Relaxed structures: Fm-3m Ir(111) on Fm-3m NbC(100)

5 cells of Ir(111) on 3 of NbC(100), with [1-21] along [001]; the film is strained by −0.9% and −4.7% in the plane and +1.5% along its normal. The learned potential PET-MAD placed the film on the substrate, for up to three pairs of terminations. DFT then relaxed up to 6 Å on each side of the interface, with the rest of the substrate held and the rest of the film rigid, and the same atoms of each slab alone.

The interface (C18Ir30Nb18), relaxed in r2SCAN+rVV10:
66
Lattice="3.1643 3.1643 0 -6.3287 3.1643 0 0 0 38.4" pbc="T T F"
C -6.325 3.164 6.82
C -3.161 3.164 6.82
C 0.004 3.164 6.82
Nb -1.579 1.585 7.037
Nb -4.743 4.749 7.037
Nb -1.579 4.749 7.037
C -1.58 1.581 9.102
C -4.745 4.746 9.102
C -1.58 4.746 9.102
Nb -6.327 3.164 9.157
Nb -3.162 3.164 9.157
Nb 0.002 3.164 9.157
C 0 0 11.354
Nb -1.582 1.582 11.354
Nb 1.582 1.582 11.354
C -3.164 3.164 11.354
C 0 3.164 11.354
Nb -1.582 4.747 11.354
Nb -0.002 0.005 13.627
C -1.585 1.584 13.601
Nb -3.165 3.163 13.615
Nb 0.003 3.163 13.627
C -4.745 4.746 13.602
C -1.585 4.745 13.588
Nb -1.566 1.575 15.829
Nb 1.576 1.599 15.828
C -3.163 3.167 15.83
Nb -1.58 4.755 15.807
C -0.001 0.004 15.873
C 0 3.164 15.873
Nb -3.183 3.15 17.987
Nb -0.049 3.165 18.07
C -1.575 4.758 18.064
Nb -3.169 6.284 18.071
C -1.613 1.593 18.174
C -4.736 4.719 18.181
Ir -1.356 4.968 20.145
Ir -1.918 2.364 20.193
Ir -3.961 4.407 20.203
Ir -0.09 0.533 20.648
Ir 0.533 3.069 20.646
Ir -3.458 2.869 22.558
Ir -0.946 3.505 22.72
Ir -2.823 5.38 22.72
Ir -1.568 0.974 22.791
Ir 0.976 1.595 22.793
Ir -2.394 3.931 24.944
Ir -0.496 2.045 24.984
Ir 2.046 2.667 24.983
Ir -4.914 3.293 24.958
Ir 0.128 4.582 24.955
Ir -0.063 0.568 27.211
Ir -1.962 2.466 27.211
Ir 0.57 3.099 27.211
Ir -3.86 4.365 27.211
Ir -1.329 4.998 27.211
Ir -1.522 1.002 29.439
Ir 1.009 1.635 29.439
Ir -3.421 2.9 29.439
Ir -0.89 3.533 29.439
Ir -2.788 5.432 29.439
Ir -0.454 2.069 31.644
Ir 2.078 2.702 31.644
Ir -4.884 3.335 31.644
Ir -2.352 3.967 31.644
Ir 0.179 4.6 31.644

The strained slab of Fm-3m Ir(111) alone (Ir30), relaxed in r2SCAN+rVV10:
30
Lattice="3.1643 3.1643 0 -6.3287 3.1643 0 0 0 25.6" pbc="T T F"
Ir -0.057 0.578 7.233
Ir -1.956 2.476 7.233
Ir 0.576 3.109 7.233
Ir -3.854 4.375 7.233
Ir -1.323 5.008 7.233
Ir -1.521 1.017 9.443
Ir 1.01 1.65 9.443
Ir -3.42 2.916 9.443
Ir -0.888 3.549 9.443
Ir -2.787 5.447 9.443
Ir -0.45 2.087 11.68
Ir 2.081 2.719 11.68
Ir -4.88 3.352 11.68
Ir -2.349 3.985 11.68
Ir 0.182 4.618 11.68
Ir -0.025 0.615 13.928
Ir -1.923 2.514 13.928
Ir 0.608 3.147 13.928
Ir -3.822 4.412 13.928
Ir -1.29 5.045 13.928
Ir -1.484 1.049 16.156
Ir 1.047 1.682 16.156
Ir -3.383 2.948 16.156
Ir -0.851 3.58 16.156
Ir -2.75 5.479 16.156
Ir -2.947 1.483 18.361
Ir -0.415 2.116 18.361
Ir 2.116 2.749 18.361
Ir -4.845 3.382 18.361
Ir -2.314 4.015 18.361
